Relaxed structures from a DFT study of the reaction N-AlMe(OiPr)* + N → N-Al(OiPr)(CH2)* + NH (hydrogen abstraction by a radical; following N-H* + AlMe2(OiPr) → N-AlMe(OiPr)* + CH4; the grafted Al is bonded to one N and one NH2 of the surface) on AlN(10-10), with one NH2 on each top Al and one H on each top N

They can include metastable forms, forms that only their symmetry keeps from distorting, and reference structures, such as a clean host or a free molecule. Many lattices were held, and may come from another functional. Learned potentials proposed many of the starting structures, and made any amorphous part.

A slab (49 Al, 4 C, 45 H, 60 N and 1 O atoms), relaxed in r2SCAN+rVV10 with the first 72 atoms held:
159
Lattice="10.556 0 0 -4.6852 8.7729 0 0 0 30" pbc="T T F"
H 1.182 0.505 6
H 3.919 1.971 6
H 6.657 3.428 6
H -1.161 4.895 6
H 1.577 6.352 6
H 4.315 7.818 6
H 2.739 0.37 6.476
H 5.476 1.83 6.475
H 8.215 3.294 6.476
H 0.396 4.754 6.476
H 3.135 6.218 6.476
H 5.872 7.679 6.476
N 1.778 0.233 6.77
N 4.515 1.695 6.77
N 7.253 3.156 6.771
N -0.566 4.62 6.77
N 2.173 6.081 6.771
N 4.91 7.544 6.77
H 8.093 1.277 7.665
H 0.274 2.738 7.665
H 3.012 4.201 7.665
H 5.75 5.662 7.665
H -2.068 7.125 7.665
H 0.67 8.586 7.665
Al 1.391 0.721 8.49
Al 4.128 2.183 8.49
Al 6.866 3.645 8.49
Al -0.952 5.107 8.49
Al 1.786 6.569 8.49
Al 4.524 8.031 8.49
N 8.298 0.921 8.607
N 0.48 2.384 8.607
N 3.218 3.846 8.607
N 5.956 5.308 8.607
N -1.863 6.77 8.607
N 0.875 8.232 8.607
N 3.023 0.95 9.423
N 5.761 2.412 9.423
N -2.057 3.875 9.423
N 0.681 5.337 9.423
N 3.418 6.799 9.423
N -4.4 8.261 9.423
Al 6.633 0.752 9.457
Al 9.371 2.214 9.457
Al 1.553 3.676 9.457
Al 4.29 5.138 9.457
Al 7.028 6.6 9.457
Al -0.79 8.062 9.457
Al 0.003 0.001 11.213
N 6.924 0.212 11.232
Al 2.741 1.463 11.213
N -0.894 1.674 11.232
Al 5.479 2.925 11.213
N 1.843 3.136 11.232
Al -2.339 4.387 11.213
N 4.581 4.598 11.232
Al 0.398 5.849 11.213
N -3.237 6.06 11.232
Al 3.136 7.311 11.213
N -0.499 7.522 11.232
Al 5.278 0.001 12.131
N 1.648 0.213 12.116
Al 8.016 1.463 12.131
N 4.386 1.676 12.116
Al 0.198 2.925 12.131
N 7.124 3.138 12.116
Al 2.936 4.387 12.131
N -0.694 4.6 12.116
Al 5.673 5.849 12.131
N 2.043 6.062 12.116
Al -2.145 7.311 12.131
N 4.781 7.524 12.116
Al 1.376 0.735 13.908
N 8.293 0.944 13.919
Al 4.108 2.193 13.909
N 0.476 2.404 13.916
Al 6.841 3.653 13.909
N 3.213 3.865 13.918
Al -0.976 5.117 13.905
N 5.952 5.328 13.915
Al 1.765 6.578 13.901
N -1.867 6.793 13.92
Al 4.505 8.044 13.902
N 0.869 8.252 13.917
Al 6.642 0.735 14.814
N 3.02 0.947 14.82
Al -1.17 2.197 14.815
N 5.748 2.406 14.815
Al 1.568 3.648 14.816
N 8.486 3.867 14.804
Al 4.311 5.113 14.813
N 0.674 5.326 14.795
Al 7.041 6.577 14.817
N 3.414 6.788 14.791
Al -0.776 8.046 14.819
N -4.401 8.255 14.796
Al -0.005 0.03 16.563
N 6.916 0.22 16.597
Al 2.776 1.481 16.617
N -0.877 1.686 16.603
Al 5.451 2.908 16.613
N 1.85 3.123 16.607
Al 8.189 4.405 16.582
N 4.592 4.587 16.602
Al 0.382 5.876 16.565
N 7.301 6.058 16.607
Al 3.116 7.34 16.558
N -0.506 7.532 16.608
N 1.661 0.19 17.428
N 7.135 3.109 17.432
N -0.692 4.59 17.403
N 2.062 6.028 17.395
N 4.783 7.527 17.39
Al 8.04 1.434 17.516
Al 0.206 2.935 17.531
Al 2.947 4.375 17.477
Al 5.653 5.855 17.531
Al -2.137 7.271 17.527
Al 0.601 8.765 17.536
N 4.392 1.671 17.562
H -0.879 4.995 18.336
H 1.843 6.445 18.316
H 4.538 7.881 18.329
H 1.494 0.458 18.4
H 6.957 3.316 18.424
N 8.356 0.853 19.225
N -1.9 6.629 19.225
N 0.937 8.139 19.21
N 0.441 2.719 19.33
N 3.218 3.826 19.253
N 5.681 5.542 19.317
Al 4.181 2.138 19.409
H 9.227 1.209 19.609
H -2.714 6.111 19.55
H 2.292 3.726 19.683
H 3.757 4.557 19.725
H 1.781 8.331 19.73
H 0.921 1.992 19.841
H 5.862 4.652 19.769
H 0.312 7.566 19.758
H 7.63 1.101 19.89
H -0.228 3.148 19.959
H 5.715 6.291 19.996
H -1.601 7.215 19.994
O 5.731 2.644 20.09
H 2.379 0.326 20.211
C 3.088 1.039 20.646
H 8.202 2.802 20.975
H 3.749 0.44 21.285
H 2.503 1.677 21.323
H 7.42 4.337 21.381
C 6.096 2.628 21.463
C 7.467 3.271 21.632
H 6.157 1.576 21.8
H 5.001 4.401 22.031
H 4.086 2.897 22.26
C 5.075 3.352 22.335
H 7.815 3.18 22.665
H 5.38 3.325 23.386

A slab (49 Al, 4 C, 45 H, 60 N and 1 O atoms), relaxed in r2SCAN+rVV10 with the first 72 atoms held:
159
Lattice="10.556 0 0 -4.6852 8.7729 0 0 0 30" pbc="T T F"
H 1.182 0.505 6
H 3.919 1.971 6
H 6.657 3.428 6
H -1.161 4.895 6
H 1.577 6.352 6
H 4.315 7.818 6
H 2.739 0.37 6.476
H 5.476 1.83 6.475
H 8.215 3.294 6.476
H 0.396 4.754 6.476
H 3.135 6.218 6.476
H 5.872 7.679 6.476
N 1.778 0.233 6.77
N 4.515 1.695 6.77
N 7.253 3.156 6.771
N -0.566 4.62 6.77
N 2.173 6.081 6.771
N 4.91 7.544 6.77
H 8.093 1.277 7.665
H 0.274 2.738 7.665
H 3.012 4.201 7.665
H 5.75 5.662 7.665
H -2.068 7.125 7.665
H 0.67 8.586 7.665
Al 1.391 0.721 8.49
Al 4.128 2.183 8.49
Al 6.866 3.645 8.49
Al -0.952 5.107 8.49
Al 1.786 6.569 8.49
Al 4.524 8.031 8.49
N 8.298 0.921 8.607
N 0.48 2.384 8.607
N 3.218 3.846 8.607
N 5.956 5.308 8.607
N -1.863 6.77 8.607
N 0.875 8.232 8.607
N 3.023 0.95 9.423
N 5.761 2.412 9.423
N -2.057 3.875 9.423
N 0.681 5.337 9.423
N 3.418 6.799 9.423
N -4.4 8.261 9.423
Al 6.633 0.752 9.457
Al 9.371 2.214 9.457
Al 1.553 3.676 9.457
Al 4.29 5.138 9.457
Al 7.028 6.6 9.457
Al -0.79 8.062 9.457
Al 0.003 0.001 11.213
N 6.924 0.212 11.232
Al 2.741 1.463 11.213
N -0.894 1.674 11.232
Al 5.479 2.925 11.213
N 1.843 3.136 11.232
Al -2.339 4.387 11.213
N 4.581 4.598 11.232
Al 0.398 5.849 11.213
N -3.237 6.06 11.232
Al 3.136 7.311 11.213
N -0.499 7.522 11.232
Al 5.278 0.001 12.131
N 1.648 0.213 12.116
Al 8.016 1.463 12.131
N 4.386 1.676 12.116
Al 0.198 2.925 12.131
N 7.124 3.138 12.116
Al 2.936 4.387 12.131
N -0.694 4.6 12.116
Al 5.673 5.849 12.131
N 2.043 6.062 12.116
Al -2.145 7.311 12.131
N 4.781 7.524 12.116
Al 1.378 0.737 13.908
N 8.293 0.945 13.921
Al 4.108 2.193 13.91
N 0.477 2.406 13.916
Al 6.841 3.654 13.908
N 3.215 3.866 13.919
Al -0.975 5.118 13.905
N 5.953 5.33 13.914
Al 1.765 6.58 13.9
N -1.865 6.795 13.92
Al 4.505 8.045 13.902
N 0.87 8.254 13.918
Al 6.642 0.736 14.816
N 3.02 0.949 14.826
Al -1.169 2.2 14.815
N 5.748 2.407 14.816
Al 1.569 3.649 14.816
N 8.485 3.868 14.801
Al 4.312 5.115 14.812
N 0.676 5.328 14.795
Al -3.514 6.58 14.813
N 3.413 6.788 14.79
Al -0.775 8.048 14.821
N -4.4 8.258 14.794
Al -0.002 0.036 16.56
N 6.916 0.222 16.601
Al 2.777 1.482 16.625
N -0.874 1.689 16.602
Al 5.454 2.913 16.612
N 1.855 3.125 16.607
Al 8.191 4.408 16.58
N 4.594 4.593 16.604
Al 0.382 5.879 16.565
N 7.301 6.062 16.601
Al 3.113 7.343 16.555
N -0.5 7.539 16.611
N 1.662 0.185 17.436
N 7.138 3.112 17.431
N -0.687 4.585 17.392
N 2.058 6.037 17.402
N 4.779 7.536 17.377
Al 5.286 0.004 17.546
Al 8.043 1.437 17.517
Al 0.21 2.937 17.529
Al 2.947 4.383 17.473
Al 5.654 5.871 17.524
Al -2.131 7.265 17.526
N 4.392 1.683 17.574
H -0.916 5 18.315
H 1.821 6.412 18.335
H 4.543 7.889 18.319
H 1.497 0.448 18.411
H 6.956 3.318 18.423
N 8.395 0.86 19.224
N -1.844 6.609 19.197
N 1.004 8.148 19.221
N 0.467 2.712 19.326
N 3.234 3.864 19.257
N 5.662 5.623 19.32
Al 4.222 2.204 19.411
H 9.28 1.21 19.582
H 1.952 8.295 19.552
H 2.314 3.767 19.699
H 3.777 4.612 19.703
H -2.637 6.281 19.735
H 0.96 1.987 19.828
H 5.923 4.769 19.797
H -1.094 6.89 19.811
H 7.69 1.1 19.911
H -0.176 3.155 19.971
H 5.663 6.402 19.966
H 0.387 8.237 20.016
O 5.785 2.721 20.055
H 2.639 0.219 20.25
C 3.207 1.056 20.673
H 8.267 2.938 20.829
H 2.505 1.658 21.266
H 7.496 4.463 21.292
H 3.885 0.602 21.41
C 6.192 2.736 21.414
C 7.563 3.396 21.527
H 6.279 1.693 21.771
H 5.082 4.503 21.977
H 4.204 2.988 22.264
C 5.187 3.462 22.302
H 7.959 3.296 22.542
H 5.522 3.464 23.343

A slab (49 Al, 4 C, 45 H, 60 N and 1 O atoms), relaxed in r2SCAN+rVV10 with the first 72 atoms held:
159
Lattice="10.556 0 0 -4.6852 8.7729 0 0 0 30" pbc="T T F"
H 1.182 0.505 6
H 3.919 1.971 6
H 6.657 3.428 6
H -1.161 4.895 6
H 1.577 6.352 6
H 4.315 7.818 6
H 2.739 0.37 6.476
H 5.476 1.83 6.475
H 8.215 3.294 6.476
H 0.396 4.754 6.476
H 3.135 6.218 6.476
H 5.872 7.679 6.476
N 1.778 0.233 6.77
N 4.515 1.695 6.77
N 7.253 3.156 6.771
N -0.566 4.62 6.77
N 2.173 6.081 6.771
N 4.91 7.544 6.77
H 8.093 1.277 7.665
H 0.274 2.738 7.665
H 3.012 4.201 7.665
H 5.75 5.662 7.665
H -2.068 7.125 7.665
H 0.67 8.586 7.665
Al 1.391 0.721 8.49
Al 4.128 2.183 8.49
Al 6.866 3.645 8.49
Al -0.952 5.107 8.49
Al 1.786 6.569 8.49
Al 4.524 8.031 8.49
N 8.298 0.921 8.607
N 0.48 2.384 8.607
N 3.218 3.846 8.607
N 5.956 5.308 8.607
N -1.863 6.77 8.607
N 0.875 8.232 8.607
N 3.023 0.95 9.423
N 5.761 2.412 9.423
N -2.057 3.875 9.423
N 0.681 5.337 9.423
N 3.418 6.799 9.423
N -4.4 8.261 9.423
Al 6.633 0.752 9.457
Al 9.371 2.214 9.457
Al 1.553 3.676 9.457
Al 4.29 5.138 9.457
Al 7.028 6.6 9.457
Al -0.79 8.062 9.457
Al 0.003 0.001 11.213
N 6.924 0.212 11.232
Al 2.741 1.463 11.213
N -0.894 1.674 11.232
Al 5.479 2.925 11.213
N 1.843 3.136 11.232
Al -2.339 4.387 11.213
N 4.581 4.598 11.232
Al 0.398 5.849 11.213
N -3.237 6.06 11.232
Al 3.136 7.311 11.213
N -0.499 7.522 11.232
Al 5.278 0.001 12.131
N 1.648 0.213 12.116
Al 8.016 1.463 12.131
N 4.386 1.676 12.116
Al 0.198 2.925 12.131
N 7.124 3.138 12.116
Al 2.936 4.387 12.131
N -0.694 4.6 12.116
Al 5.673 5.849 12.131
N 2.043 6.062 12.116
Al -2.145 7.311 12.131
N 4.781 7.524 12.116
Al 1.377 0.736 13.906
N 8.293 0.944 13.92
Al 4.11 2.193 13.91
N 0.476 2.406 13.915
Al 6.841 3.653 13.909
N 3.213 3.865 13.918
Al -0.976 5.118 13.906
N 5.953 5.329 13.915
Al 1.764 6.58 13.9
N -1.866 6.793 13.92
Al 4.505 8.043 13.902
N 0.87 8.254 13.919
Al 6.643 0.736 14.818
N 3.02 0.948 14.819
Al -1.17 2.199 14.815
N 5.749 2.406 14.818
Al 1.567 3.65 14.814
N 8.486 3.867 14.805
Al 4.311 5.114 14.813
N 0.675 5.328 14.797
Al 7.042 6.578 14.817
N 3.411 6.788 14.788
Al -0.776 8.046 14.82
N -4.398 8.257 14.789
Al -0.008 0.03 16.556
N 6.912 0.222 16.605
Al 2.771 1.486 16.612
N -0.878 1.689 16.6
Al 5.454 2.908 16.617
N 1.847 3.129 16.607
Al 8.189 4.402 16.585
N 4.591 4.584 16.601
Al 0.383 5.881 16.566
N 7.305 6.055 16.606
Al 3.118 7.342 16.557
N -0.504 7.535 16.612
N 1.658 0.193 17.424
N 7.143 3.101 17.442
N -0.692 4.596 17.403
N 2.058 6.04 17.405
N 4.79 7.514 17.365
Al 5.275 0.004 17.54
Al 8.046 1.423 17.527
Al 0.202 2.938 17.527
Al 2.944 4.383 17.471
Al 5.653 5.855 17.526
Al -2.14 7.275 17.528
N 4.381 1.683 17.563
H -0.877 4.992 18.339
H 1.885 6.448 18.337
H 4.56 7.93 18.29
H 1.484 0.459 18.395
H 6.952 3.306 18.431
N 8.475 0.76 19.173
N -1.917 6.639 19.232
N 0.882 8.123 19.225
N 0.42 2.738 19.331
N 3.197 3.847 19.255
N 5.67 5.53 19.312
Al 4.135 2.158 19.401
H -2.719 6.087 19.534
H 0.219 7.451 19.595
H 9.219 1.228 19.675
H 2.266 3.752 19.677
H 3.739 4.578 19.723
H 7.779 0.439 19.831
H 5.856 4.641 19.762
H 0.857 1.99 19.851
H -0.236 3.2 19.951
H 5.715 6.279 19.99
H -1.678 7.249 20.004
H 1.18 8.712 19.992
O 5.712 2.587 20.055
H 2.31 0.372 20.223
C 3.049 1.06 20.65
H 8.205 2.768 20.744
H 7.465 4.304 21.237
H 3.699 0.435 21.276
H 2.497 1.712 21.34
C 6.164 2.581 21.399
C 7.537 3.236 21.469
H 6.266 1.532 21.738
H 5.066 4.333 22.024
H 4.205 2.809 22.32
C 5.186 3.288 22.331
H 7.969 3.134 22.469
H 5.557 3.279 23.36

A slab (49 Al, 4 C, 45 H, 60 N and 1 O atoms), relaxed in r2SCAN+rVV10 with the first 72 atoms held:
159
Lattice="10.556 0 0 -4.6852 8.7729 0 0 0 30" pbc="T T F"
H 1.182 0.505 6
H 3.92 1.971 6
H 6.657 3.428 6
H -1.161 4.895 6
H 1.577 6.352 6
H 4.315 7.818 6
H 2.739 0.37 6.476
H 5.476 1.83 6.475
H 8.215 3.294 6.476
H 0.396 4.754 6.476
H 3.135 6.218 6.476
H 5.872 7.679 6.476
N 1.778 0.233 6.77
N 4.515 1.695 6.77
N 7.253 3.156 6.77
N -0.566 4.62 6.77
N 2.173 6.081 6.771
N 4.91 7.544 6.77
H 8.093 1.277 7.665
H 0.274 2.738 7.665
H 3.012 4.201 7.665
H 5.75 5.662 7.665
H -2.068 7.125 7.665
H 0.67 8.586 7.665
Al 1.391 0.721 8.49
Al 4.128 2.183 8.49
Al 6.866 3.645 8.49
Al -0.952 5.107 8.49
Al 1.786 6.569 8.49
Al 4.524 8.031 8.49
N 8.298 0.921 8.608
N 0.48 2.384 8.607
N 3.218 3.846 8.607
N 5.956 5.308 8.607
N -1.863 6.77 8.607
N 0.875 8.232 8.607
N 3.023 0.95 9.423
N 5.761 2.412 9.423
N -2.057 3.875 9.423
N 0.681 5.337 9.423
N 3.418 6.799 9.423
N -4.4 8.261 9.423
Al 6.633 0.752 9.457
Al 9.371 2.214 9.457
Al 1.553 3.676 9.457
Al 4.29 5.138 9.457
Al 7.028 6.6 9.457
Al -0.79 8.062 9.457
Al 0.003 0.001 11.213
N 6.924 0.212 11.232
Al 2.741 1.463 11.213
N -0.894 1.674 11.232
Al 5.479 2.925 11.213
N 1.844 3.136 11.232
Al -2.339 4.387 11.213
N 4.581 4.598 11.232
Al 0.398 5.849 11.213
N -3.237 6.06 11.232
Al 3.136 7.311 11.213
N -0.499 7.522 11.232
Al 5.278 0.001 12.131
N 1.648 0.214 12.116
Al 8.016 1.463 12.131
N 4.386 1.676 12.116
Al 0.198 2.925 12.131
N 7.124 3.138 12.116
Al 2.936 4.387 12.131
N -0.694 4.6 12.116
Al 5.673 5.849 12.131
N 2.043 6.062 12.116
Al -2.145 7.311 12.131
N 4.781 7.524 12.116
Al 1.377 0.736 13.908
N 8.293 0.944 13.92
Al 4.107 2.193 13.91
N 0.476 2.405 13.916
Al 6.841 3.653 13.908
N 3.214 3.865 13.919
Al -0.975 5.117 13.905
N 5.952 5.329 13.914
Al 1.765 6.579 13.9
N -1.866 6.793 13.92
Al 4.504 8.044 13.903
N 0.869 8.253 13.917
Al 6.642 0.735 14.816
N 3.019 0.948 14.823
Al -1.17 2.198 14.815
N 5.748 2.406 14.815
Al 1.568 3.649 14.816
N 8.485 3.866 14.801
Al 4.312 5.114 14.814
N 0.676 5.327 14.795
Al 7.041 6.579 14.813
N 3.413 6.787 14.792
Al -0.776 8.046 14.819
N -4.401 8.257 14.794
Al -0.004 0.031 16.563
N 6.915 0.219 16.601
Al 2.774 1.48 16.621
N -0.876 1.685 16.602
Al 5.452 2.911 16.611
N 1.853 3.123 16.607
Al 8.189 4.406 16.58
N 4.592 4.591 16.605
Al 0.381 5.877 16.565
N 7.3 6.06 16.601
Al 3.114 7.34 16.558
N -0.502 7.537 16.608
N 1.661 0.182 17.436
N 7.136 3.109 17.429
N -0.688 4.582 17.389
N 2.057 6.035 17.404
N 4.78 7.53 17.383
Al 5.283 0.002 17.541
Al 8.041 1.435 17.516
Al 0.208 2.935 17.529
Al 2.944 4.38 17.475
Al 5.656 5.863 17.527
Al -2.13 7.262 17.526
N 4.388 1.68 17.566
H -0.915 4.998 18.312
H 1.821 6.412 18.337
H 4.542 7.883 18.324
H 1.499 0.446 18.41
H 6.955 3.314 18.422
N 8.392 0.854 19.221
N -1.838 6.605 19.195
N 0.99 8.152 19.219
N 0.46 2.715 19.326
N 3.234 3.857 19.258
N 5.676 5.593 19.322
Al 4.206 2.187 19.403
H 9.279 1.201 19.579
H 1.93 8.327 19.559
H 2.317 3.768 19.705
H 3.789 4.596 19.703
H -2.621 6.257 19.734
H 0.949 1.989 19.83
H 5.931 4.727 19.782
H -1.085 6.882 19.806
H 7.689 1.101 19.909
H -0.193 3.152 19.966
H 5.738 6.364 19.975
H 0.363 8.24 20.007
O 5.77 2.687 20.053
H 2.613 0.2 20.23
C 3.178 1.038 20.654
H 8.251 2.856 20.879
H 2.474 1.64 21.243
H 7.474 4.384 21.32
H 3.85 0.583 21.396
C 6.162 2.665 21.417
C 7.532 3.317 21.559
H 6.24 1.613 21.748
H 5.058 4.424 22.016
H 4.165 2.909 22.253
C 5.151 3.374 22.313
H 7.906 3.218 22.582
H 5.475 3.345 23.358

A slab (49 Al, 4 C, 45 H, 61 N and 1 O atoms, net moment 3 μB), relaxed in r2SCAN+rVV10 with the first 72 atoms held:
160
Lattice="10.556 0 0 -4.6852 8.7729 0 0 0 30" pbc="T T F"
H 1.182 0.505 6
H 3.92 1.971 6
H 6.657 3.428 6
H -1.161 4.895 6
H 1.577 6.352 6
H 4.315 7.818 6
H 2.739 0.37 6.476
H 5.476 1.83 6.475
H 8.215 3.294 6.476
H 0.396 4.754 6.476
H 3.135 6.218 6.476
H 5.872 7.679 6.476
N 1.778 0.233 6.77
N 4.515 1.695 6.77
N 7.253 3.156 6.77
N -0.566 4.62 6.77
N 2.173 6.081 6.771
N 4.91 7.544 6.77
H 8.093 1.277 7.665
H 0.274 2.738 7.665
H 3.012 4.201 7.665
H 5.75 5.662 7.665
H -2.068 7.125 7.665
H 0.67 8.586 7.665
Al 1.391 0.721 8.49
Al 4.128 2.183 8.49
Al 6.866 3.645 8.49
Al -0.952 5.107 8.49
Al 1.786 6.569 8.49
Al 4.524 8.031 8.49
N 8.298 0.921 8.608
N 0.48 2.384 8.607
N 3.218 3.846 8.607
N 5.956 5.308 8.607
N -1.863 6.77 8.607
N 0.875 8.232 8.607
N 3.023 0.95 9.423
N 5.761 2.412 9.423
N -2.057 3.875 9.423
N 0.681 5.337 9.423
N 3.418 6.799 9.423
N -4.4 8.261 9.423
Al 6.633 0.752 9.457
Al 9.371 2.214 9.457
Al 1.553 3.676 9.457
Al 4.29 5.138 9.457
Al 7.028 6.6 9.457
Al -0.79 8.062 9.457
Al 0.003 0.001 11.213
N 6.924 0.212 11.232
Al 2.741 1.463 11.213
N -0.894 1.674 11.232
Al 5.479 2.925 11.213
N 1.844 3.136 11.232
Al -2.339 4.387 11.213
N 4.581 4.598 11.232
Al 0.398 5.849 11.213
N -3.237 6.06 11.232
Al 3.136 7.311 11.213
N -0.499 7.522 11.232
Al 5.278 0.001 12.131
N 1.648 0.214 12.116
Al 8.016 1.463 12.131
N 4.386 1.676 12.116
Al 0.198 2.925 12.131
N 7.124 3.138 12.116
Al 2.936 4.387 12.131
N -0.694 4.6 12.116
Al 5.673 5.849 12.131
N 2.043 6.062 12.116
Al -2.145 7.311 12.131
N 4.781 7.524 12.116
Al 1.376 0.736 13.908
N 8.292 0.944 13.92
Al 4.107 2.193 13.91
N 0.476 2.405 13.916
Al 6.841 3.653 13.908
N 3.214 3.865 13.919
Al -0.975 5.117 13.905
N 5.951 5.328 13.914
Al 1.765 6.579 13.901
N -1.866 6.793 13.919
Al 4.504 8.044 13.903
N 0.869 8.253 13.917
Al 6.642 0.734 14.816
N 3.018 0.948 14.823
Al -1.17 2.198 14.816
N 5.748 2.405 14.816
Al 1.568 3.649 14.816
N 8.485 3.866 14.801
Al 4.311 5.113 14.813
N 0.676 5.327 14.796
Al -3.515 6.579 14.812
N 3.413 6.788 14.794
Al -0.776 8.046 14.819
N -4.401 8.257 14.795
Al -0.004 0.03 16.564
N 6.915 0.219 16.602
Al 2.773 1.48 16.62
N -0.877 1.684 16.603
Al 5.451 2.911 16.612
N 1.852 3.124 16.608
Al 8.19 4.406 16.579
N 4.591 4.591 16.604
Al 0.381 5.877 16.567
N 7.302 6.06 16.597
Al 3.114 7.34 16.561
N -0.502 7.536 16.607
N 1.662 0.182 17.436
N 7.136 3.11 17.429
N -0.688 4.581 17.39
N 2.057 6.035 17.407
N 4.782 7.528 17.387
Al 5.28 0.004 17.539
Al 8.04 1.436 17.517
Al 0.207 2.934 17.529
Al 2.945 4.38 17.476
Al 5.658 5.86 17.522
Al -2.13 7.262 17.526
N 4.386 1.682 17.565
H -0.915 4.999 18.312
H 1.825 6.411 18.341
H 4.547 7.872 18.331
H 1.501 0.445 18.41
H 6.958 3.319 18.421
N 8.382 0.864 19.228
N -1.843 6.6 19.193
N 0.981 8.166 19.219
N 0.457 2.707 19.326
N 3.224 3.851 19.259
N 5.713 5.576 19.311
Al 4.203 2.183 19.407
H 9.274 1.19 19.593
H 1.917 8.339 19.568
H 2.299 3.748 19.689
H 3.753 4.592 19.727
H -2.629 6.231 19.714
H 0.946 1.979 19.829
H 5.908 4.694 19.77
H -1.104 6.88 19.82
H 7.68 1.111 19.916
H -0.192 3.146 19.968
H 5.736 6.333 19.98
H 0.35 8.219 20.006
O 5.763 2.69 20.059
H 2.605 0.199 20.232
C 3.17 1.037 20.656
N 3.42 6.918 20.792
H 8.233 2.884 20.89
H 2.466 1.639 21.245
H 7.453 4.407 21.344
H 3.843 0.582 21.397
C 6.143 2.685 21.427
C 7.512 3.338 21.575
H 6.217 1.637 21.771
H 5.031 4.453 21.987
H 4.138 2.94 22.242
C 5.123 3.407 22.303
H 7.885 3.231 22.597
H 5.437 3.397 23.351

A slab (49 Al, 4 C, 45 H, 61 N and 1 O atoms, net moment 3 μB), relaxed in r2SCAN+rVV10 with the first 72 atoms held:
160
Lattice="10.556 0 0 -4.6852 8.7729 0 0 0 30" pbc="T T F"
H 1.182 0.505 6
H 3.92 1.971 6
H 6.657 3.428 6
H -1.161 4.895 6
H 1.577 6.352 6
H 4.315 7.818 6
H 2.739 0.37 6.476
H 5.476 1.83 6.475
H 8.215 3.294 6.476
H 0.396 4.754 6.476
H 3.135 6.218 6.476
H 5.872 7.679 6.476
N 1.778 0.233 6.77
N 4.515 1.695 6.77
N 7.253 3.156 6.77
N -0.566 4.62 6.77
N 2.173 6.081 6.771
N 4.91 7.544 6.77
H 8.093 1.277 7.665
H 0.274 2.738 7.665
H 3.012 4.201 7.665
H 5.75 5.662 7.665
H -2.068 7.125 7.665
H 0.67 8.586 7.665
Al 1.391 0.721 8.49
Al 4.128 2.183 8.49
Al 6.866 3.645 8.49
Al -0.952 5.107 8.49
Al 1.786 6.569 8.49
Al 4.524 8.031 8.49
N 8.298 0.921 8.608
N 0.48 2.384 8.607
N 3.218 3.846 8.607
N 5.956 5.308 8.607
N -1.863 6.77 8.607
N 0.875 8.232 8.607
N 3.023 0.95 9.423
N 5.761 2.412 9.423
N -2.057 3.875 9.423
N 0.681 5.337 9.423
N 3.418 6.799 9.423
N -4.4 8.261 9.423
Al 6.633 0.752 9.457
Al 9.371 2.214 9.457
Al 1.553 3.676 9.457
Al 4.29 5.138 9.457
Al 7.028 6.6 9.457
Al -0.79 8.062 9.457
Al 0.003 0.001 11.213
N 6.924 0.212 11.232
Al 2.741 1.463 11.213
N -0.894 1.674 11.232
Al 5.479 2.925 11.213
N 1.844 3.136 11.232
Al -2.339 4.387 11.213
N 4.581 4.598 11.232
Al 0.398 5.849 11.213
N -3.237 6.06 11.232
Al 3.136 7.311 11.213
N -0.499 7.522 11.232
Al 5.278 0.001 12.131
N 1.648 0.214 12.116
Al 8.016 1.463 12.131
N 4.386 1.676 12.116
Al 0.198 2.925 12.131
N 7.124 3.138 12.116
Al 2.936 4.387 12.131
N -0.694 4.6 12.116
Al 5.673 5.849 12.131
N 2.043 6.062 12.116
Al -2.145 7.311 12.131
N 4.781 7.524 12.116
Al 1.376 0.736 13.908
N 8.292 0.944 13.92
Al 4.107 2.193 13.91
N 0.476 2.405 13.916
Al 6.84 3.654 13.907
N 3.214 3.866 13.919
Al -0.976 5.117 13.905
N 5.951 5.329 13.914
Al 1.764 6.58 13.9
N -1.867 6.793 13.92
Al 4.504 8.045 13.903
N 0.869 8.254 13.918
Al 6.642 0.735 14.817
N 3.018 0.947 14.822
Al -1.17 2.198 14.816
N 5.748 2.406 14.814
Al 1.568 3.648 14.815
N 8.484 3.866 14.8
Al 4.311 5.114 14.813
N 0.676 5.327 14.794
Al 7.04 6.58 14.814
N 3.412 6.788 14.792
Al -0.777 8.047 14.82
N -4.401 8.258 14.796
Al -0.003 0.031 16.567
N 6.915 0.221 16.604
Al 2.771 1.477 16.62
N -0.877 1.685 16.603
Al 5.452 2.913 16.608
N 1.853 3.123 16.607
Al 8.187 4.407 16.577
N 4.591 4.591 16.605
Al 0.38 5.879 16.562
N 7.298 6.06 16.601
Al 3.114 7.342 16.559
N -0.502 7.537 16.61
N 1.663 0.179 17.439
N 7.135 3.111 17.431
N -0.69 4.583 17.382
N 2.055 6.036 17.403
N 4.78 7.529 17.385
Al 5.283 0.003 17.542
Al 8.042 1.436 17.522
Al 0.207 2.937 17.529
Al 2.942 4.381 17.472
Al 5.655 5.863 17.529
Al -2.13 7.26 17.529
N 4.388 1.682 17.559
H -0.916 4.989 18.307
H 1.822 6.41 18.337
H 4.542 7.886 18.325
H 1.514 0.45 18.416
H 6.955 3.322 18.421
N 8.398 0.857 19.224
N -1.836 6.605 19.199
N 0.975 8.157 19.224
N 0.458 2.727 19.323
N 3.236 3.87 19.259
N 5.679 5.594 19.323
Al 4.19 2.194 19.384
H 9.287 1.197 19.582
H 1.907 8.314 19.593
H 2.319 3.793 19.71
H 3.799 4.609 19.695
H -2.599 6.225 19.744
H 1.005 2.029 19.813
H 5.927 4.733 19.796
H -1.028 6.776 19.778
H 7.7 1.078 19.925
H -0.196 3.135 19.98
H 5.7 6.366 19.976
H 0.329 8.2 20
O 5.738 2.665 20.072
H 2.734 0.013 20.311
C 3.023 1.054 20.485
H 8.219 2.963 20.801
H 2.485 1.455 21.353
C 6.172 2.628 21.421
H 7.394 4.418 21.386
C 7.514 3.341 21.545
H 6.315 1.571 21.719
H 4.327 0.256 21.944
H 5 4.307 22.107
H 4.189 2.743 22.309
C 5.153 3.254 22.365
H 7.94 3.193 22.541
N 0.308 8.531 22.592
H 5.501 3.202 23.401
